Relaxed structures: Fm-3m SrF2(111) on P2/c ScTaO4(010)

5 cells of SrF2(111) on 3 of ScTaO4(010), with [1-21] along [10-1]; the film is strained by +4.2% and −2.2% in the plane and −0.7% along its normal. The learned potential PET-MAD placed the film on the substrate, for up to three pairs of terminations. DFT then relaxed up to 6 Å on each side of the interface, with the rest of the substrate held and the rest of the film rigid, and the same atoms of each slab alone.

The interface (60 F, 96 O, 24 Sc, 30 Sr and 24 Ta atoms), relaxed in r2SCAN+rVV10:
234
Lattice="4.9332 5.1068 0 -9.4768 5.1068 0 0 0 56" pbc="T T F"
O -3.511 2.287 7.325
O 1.292 2.287 7.325
O -5.916 5.387 7.326
O -1.112 5.387 7.326
O 3.691 5.387 7.326
O -3.381 7.393 7.325
Sc -4.713 3.837 7.935
Sc 0.09 3.837 7.935
Sc -4.583 8.944 7.935
Ta -2.379 1.281 8.413
Ta -7.052 6.388 8.413
Ta -2.249 6.388 8.413
O -1.26 2.829 8.945
O -8.166 4.843 8.95
O -3.363 4.843 8.95
O 1.441 4.843 8.95
O -5.934 7.936 8.945
O -1.13 7.936 8.945
O -3.414 2.269 10.097
O 1.389 2.269 10.097
O -6.008 5.398 10.099
O -1.204 5.398 10.099
O 3.599 5.398 10.099
O -3.284 7.376 10.097
Ta -7.108 3.832 10.557
Ta -2.304 3.832 10.557
Ta 2.499 3.832 10.557
Sc 0.033 1.276 11.316
Sc -4.641 6.382 11.316
Sc 0.163 6.382 11.316
O -1.061 3.024 11.713
O -8.354 4.637 11.714
O -3.55 4.637 11.714
O 1.253 4.637 11.714
O -5.735 8.131 11.713
O -0.931 8.131 11.713
O -3.616 2.072 12.991
O 1.187 2.072 12.991
O -5.796 5.589 12.991
O -0.993 5.589 12.991
O 3.811 5.589 12.991
O -3.486 7.178 12.991
Sc -4.706 3.83 13.346
Sc 0.097 3.83 13.346
Sc -4.576 8.937 13.346
Ta -2.369 1.277 14.171
Ta -7.043 6.384 14.171
Ta -2.239 6.384 14.171
O -1.281 2.881 14.58
O -8.131 4.779 14.58
O -3.328 4.779 14.58
O 1.476 4.779 14.58
O -5.954 7.988 14.58
O -1.151 7.988 14.58
O -3.393 2.226 15.777
O 1.411 2.226 15.777
O -6.019 5.434 15.777
O -1.216 5.434 15.777
O 3.587 5.434 15.777
O -3.263 7.333 15.777
Ta -7.108 3.83 16.185
Ta -2.304 3.83 16.185
Ta 2.499 3.83 16.185
Sc 0.032 1.277 17.01
Sc -4.641 6.384 17.01
Sc 0.162 6.384 17.01
O -1.058 3.035 17.365
O -8.354 4.625 17.365
O -3.551 4.625 17.365
O 1.252 4.625 17.365
O -5.731 8.142 17.365
O -0.928 8.142 17.365
O -3.616 2.072 18.666
O 1.187 2.072 18.666
O -5.796 5.589 18.666
O -0.993 5.589 18.666
O 3.811 5.589 18.666
O -3.486 7.178 18.666
Sc -4.706 3.83 19.022
Sc 0.097 3.83 19.022
Sc -4.576 8.937 19.022
Ta -2.369 1.277 19.846
Ta -7.043 6.384 19.846
Ta -2.239 6.384 19.846
O -1.281 2.881 20.255
O -8.131 4.779 20.255
O -3.328 4.779 20.255
O 1.476 4.779 20.255
O -5.954 7.988 20.255
O -1.151 7.988 20.255
O -3.393 2.226 21.452
O 1.411 2.226 21.452
O -6.019 5.434 21.452
O -1.216 5.434 21.452
O 3.587 5.434 21.452
O -3.263 7.333 21.452
Ta -7.108 3.83 21.861
Ta -2.304 3.83 21.861
Ta 2.499 3.83 21.861
Sc 0.032 1.277 22.685
Sc -4.641 6.384 22.685
Sc 0.162 6.384 22.685
O -1.058 3.035 23.041
O -8.354 4.625 23.041
O -3.551 4.625 23.041
O 1.252 4.625 23.041
O -5.731 8.142 23.041
O -0.928 8.142 23.041
O -3.602 2.083 24.302
O 1.208 2.089 24.301
O -0.985 5.592 24.34
O 3.825 5.595 24.343
O -3.47 7.196 24.309
O -5.784 5.586 24.37
Sc -4.699 3.814 24.712
Sc 0.103 3.831 24.692
Sc -4.578 8.935 24.707
Ta -2.358 1.307 25.491
Ta -7.032 6.44 25.499
Ta -2.251 6.375 25.494
O -1.282 2.903 25.919
O -3.337 4.812 25.905
O 1.456 4.836 25.89
O -8.177 4.859 25.928
O -5.97 8.011 25.934
O -1.138 7.969 25.983
O -3.459 2.331 27.021
O 1.317 2.322 27.037
O -3.372 7.389 27.022
O -6.066 5.468 27.207
O -1.24 5.453 27.16
O 3.542 5.457 27.161
Ta -2.262 8.976 27.532
Ta -2.294 3.846 27.594
Ta 2.36 3.938 27.595
Sc 0.098 1.302 28.198
Sc -4.656 6.51 28.228
Sc 0.125 6.603 28.177
O -1.253 2.779 28.702
O -8.414 4.599 28.728
O -3.51 4.778 28.69
O 1.135 4.826 28.66
O -6.019 8.02 28.723
O -1.314 8.007 28.817
F -4.077 2.201 29.93
F 1.034 1.736 29.991
F -4.158 6.885 30.247
F 2.742 5.052 30.906
F -1.295 4.084 31.101
Sr -2.53 8.667 31.067
Sr -3.536 4.56 31.215
Sr -6.348 7.833 31.221
Sr -0.86 1.794 31.477
Sr 0.498 5.519 31.486
F -5.89 5.291 31.79
F -1.805 6.573 32.013
F -4.522 9.445 32.085
F -3.115 2.359 32.327
F 1.01 3.23 32.285
F -3.532 4.752 33.713
F -6.22 7.663 33.742
F -2.389 8.743 33.737
F -0.702 1.568 33.879
F 0.377 5.624 33.908
Sr -5.737 5.338 34.576
Sr -1.861 6.389 34.567
Sr -4.632 9.409 34.587
Sr -2.928 2.286 34.694
Sr 0.979 3.276 34.682
F -5.149 2.972 35.441
F -1.281 3.993 35.441
F 2.588 5.014 35.441
F -7.953 6.036 35.441
F -4.085 7.057 35.441
F -2.899 2.259 37.109
F 0.969 3.28 37.109
F -5.703 5.323 37.109
F -1.835 6.345 37.109
F -4.639 9.409 37.109
Sr -5.136 2.957 37.931
Sr -1.267 3.978 37.931
Sr 2.601 4.999 37.931
Sr -7.94 6.021 37.931
Sr -4.072 7.042 37.931
F -0.701 1.61 38.753
F -3.505 4.674 38.753
F 0.364 5.695 38.753
F -6.309 7.738 38.753
F -2.44 8.759 38.753
F -5.124 2.94 40.42
F -1.255 3.961 40.42
F 2.614 4.983 40.42
F -7.928 6.004 40.42
F -4.059 7.025 40.42
Sr -0.688 1.595 41.242
Sr -3.492 4.659 41.242
Sr 0.377 5.68 41.242
Sr -6.296 7.723 41.242
Sr -2.427 8.744 41.242
F -2.925 2.291 42.064
F 0.944 3.312 42.064
F -5.729 5.355 42.064
F -1.86 6.376 42.064
F -4.664 9.44 42.064
F -0.675 1.578 43.731
F -3.479 4.642 43.731
F 0.389 5.664 43.731
F -6.283 7.706 43.731
F -2.415 8.728 43.731
Sr -2.913 2.274 44.555
Sr 0.956 3.295 44.555
Sr -5.717 5.338 44.555
Sr -1.848 6.36 44.555
Sr -4.652 9.424 44.555
F -5.147 2.971 45.383
F -1.278 3.992 45.383
F 2.59 5.014 45.383
F -7.951 6.035 45.383
F -4.082 7.056 45.383
F -2.883 2.24 47.021
F 0.986 3.261 47.021
F -5.687 5.304 47.021
F -1.818 6.325 47.021
F -4.622 9.389 47.021
Sr -5.12 2.937 47.846
Sr -1.252 3.958 47.846
Sr 2.617 4.98 47.846
Sr -7.925 6.001 47.846
Sr -4.056 7.022 47.846
F -0.672 1.568 48.646
F -3.477 4.632 48.646
F 0.392 5.654 48.646
F -6.281 7.697 48.646
F -2.412 8.718 48.646

The strained slab of Fm-3m SrF2(111) alone (60 F and 30 Sr atoms), relaxed in r2SCAN+rVV10:
90
Lattice="4.9332 5.1068 0 -9.4768 5.1068 0 0 0 32" pbc="T T F"
F -5.135 2.99 6.937
F -1.266 4.009 6.941
F 2.604 5.027 6.943
F -7.939 6.053 6.938
F -4.067 7.072 6.938
Sr -0.691 1.616 7.742
Sr -3.496 4.684 7.74
Sr 0.373 5.704 7.741
Sr -6.298 7.745 7.742
Sr -2.43 8.768 7.74
F -2.924 2.315 8.566
F 0.942 3.339 8.566
F -5.728 5.381 8.567
F -1.861 6.401 8.567
F -4.663 9.463 8.565
F -0.664 1.585 10.204
F -3.468 4.65 10.204
F 0.401 5.671 10.204
F -6.272 7.715 10.206
F -2.404 8.735 10.205
Sr -2.901 2.282 11.036
Sr 0.968 3.303 11.035
Sr -5.705 5.345 11.036
Sr -1.836 6.368 11.035
Sr -4.64 9.431 11.035
F -5.137 2.979 11.858
F -1.269 4 11.858
F 2.6 5.021 11.858
F -7.941 6.043 11.858
F -4.073 7.064 11.858
F -2.888 2.266 13.526
F 0.981 3.287 13.526
F -5.692 5.33 13.526
F -1.823 6.351 13.526
F -4.627 9.415 13.526
Sr -5.124 2.964 14.348
Sr -1.256 3.985 14.348
Sr 2.613 5.006 14.348
Sr -7.928 6.028 14.348
Sr -4.06 7.049 14.348
F -0.689 1.617 15.169
F -3.493 4.681 15.169
F 0.376 5.702 15.169
F -6.297 7.745 15.169
F -2.428 8.766 15.169
F -5.112 2.947 16.837
F -1.243 3.968 16.837
F 2.626 4.989 16.837
F -7.916 6.011 16.837
F -4.047 7.032 16.837
Sr -0.676 1.602 17.659
Sr -3.48 4.666 17.659
Sr 0.389 5.687 17.659
Sr -6.284 7.73 17.659
Sr -2.415 8.751 17.659
F -2.913 2.298 18.48
F 0.956 3.319 18.48
F -5.717 5.362 18.48
F -1.849 6.383 18.48
F -4.653 9.447 18.48
F -0.663 1.585 20.148
F -3.467 4.649 20.148
F 0.401 5.67 20.148
F -6.271 7.713 20.148
F -2.403 8.735 20.148
Sr -2.901 2.281 20.971
Sr 0.967 3.302 20.971
Sr -5.705 5.345 20.971
Sr -1.837 6.366 20.971
Sr -4.641 9.43 20.971
F -5.135 2.978 21.799
F -1.266 3.999 21.799
F 2.602 5.02 21.799
F -7.939 6.042 21.799
F -4.071 7.063 21.799
F -2.871 2.247 23.438
F 0.997 3.268 23.438
F -5.675 5.311 23.438
F -1.807 6.332 23.438
F -4.611 9.396 23.438
Sr -5.109 2.944 24.263
Sr -1.24 3.965 24.263
Sr 2.629 4.986 24.263
Sr -7.913 6.008 24.263
Sr -4.044 7.029 24.263
F -0.661 1.575 25.063
F -3.465 4.639 25.063
F 0.404 5.661 25.063
F -6.269 7.703 25.063
F -2.4 8.725 25.063
